Relaxed structures from a DFT study of the aqueous cleavage of the Ti-N bond of Ti(NH2)3-NHTi(NH2)3 (a cluster model of a nitrogen-rich nitride of Ti) by acid hydrolysis with H3O⁺; 3 further explicit waters, hydrolysis

They can include metastable forms and fragments. Learned potentials proposed many of the starting structures.

The reactants' complex (22 H, 7 N, 4 O and 2 Ti atoms, charge +1, singlet), relaxed in B3LYP-D4 in a continuum of water:
35
pbc="F F F"
N -1.54 2.672 0.521
Ti -1.897 0.595 1.207
N -3.782 0.738 1.431
N -1.729 -1.6 1.318
N -0.833 0.191 -0.629
Ti 1.254 -0.167 -0.507
N 3.344 -0.829 -0.949
N 1.264 0.17 -2.751
N 0.73 -2.368 -1.37
O 1.419 1.885 2.641
O -1.147 0.856 2.681
O 1.247 -1.119 1.13
O 1.708 1.391 -0.082
H -1.849 3.345 1.226
H -2.016 2.919 -0.351
H -4.449 0.606 0.667
H -4.29 0.95 2.29
H -2.147 -2.118 0.541
H -2.129 -1.976 2.179
H 1.394 -2.738 -2.054
H 3.874 -0.842 -0.073
H 3.434 -1.764 -1.354
H 1.48 1.145 -2.974
H 0.353 -0.027 -3.173
H 0.726 -3.027 -0.589
H -0.191 -2.44 -1.809
H 3.84 -0.189 -1.575
H 1.943 -0.4 -3.262
H 1.41 -0.575 1.916
H 0.504 1.528 2.735
H -0.54 2.835 0.372
H -1.298 -0.596 -1.091
H -0.721 -1.802 1.324
H 1.599 1.768 1.68
H -0.967 0.981 -1.265

The products' complex (22 H, 7 N, 4 O and 2 Ti atoms, charge +1, singlet), relaxed in B3LYP-D4 in a continuum of water:
35
pbc="F F F"
N 0.706 -1.548 1.312
Ti 2.395 -0.554 0.285
N 4.235 -0.181 0.605
N 1.646 1.093 1.504
N 2.755 -2.643 -0.32
Ti -2.021 0.783 0.057
N -0.598 1.558 -1.441
N -3.962 0.364 1.045
N -3.384 2.092 -1.182
O -0.06 -1.679 -2.272
O 1.997 0.036 -1.22
O -1.627 -0.879 -0.227
O -1.209 1.397 1.43
H -0.167 -1.324 0.784
H 0.76 -2.568 1.366
H 4.885 0.286 -0.028
H 4.727 -0.439 1.464
H 2.054 1.973 1.18
H 1.921 0.997 2.486
H -2.943 2.978 -1.446
H -0.888 1.375 -2.406
H -0.442 2.566 -1.369
H -4.401 1.191 1.461
H -4.656 -0.05 0.415
H -4.275 2.339 -0.744
H -3.621 1.623 -2.062
H 0.317 1.1 -1.323
H -3.826 -0.306 1.806
H -0.693 -1.429 -1.546
H 0.723 -1.133 -2.06
H 0.559 -1.222 2.27
H 3.501 -2.68 -1.019
H 0.611 1.209 1.485
H 1.932 -3.083 -0.744
H 3.05 -3.245 0.454
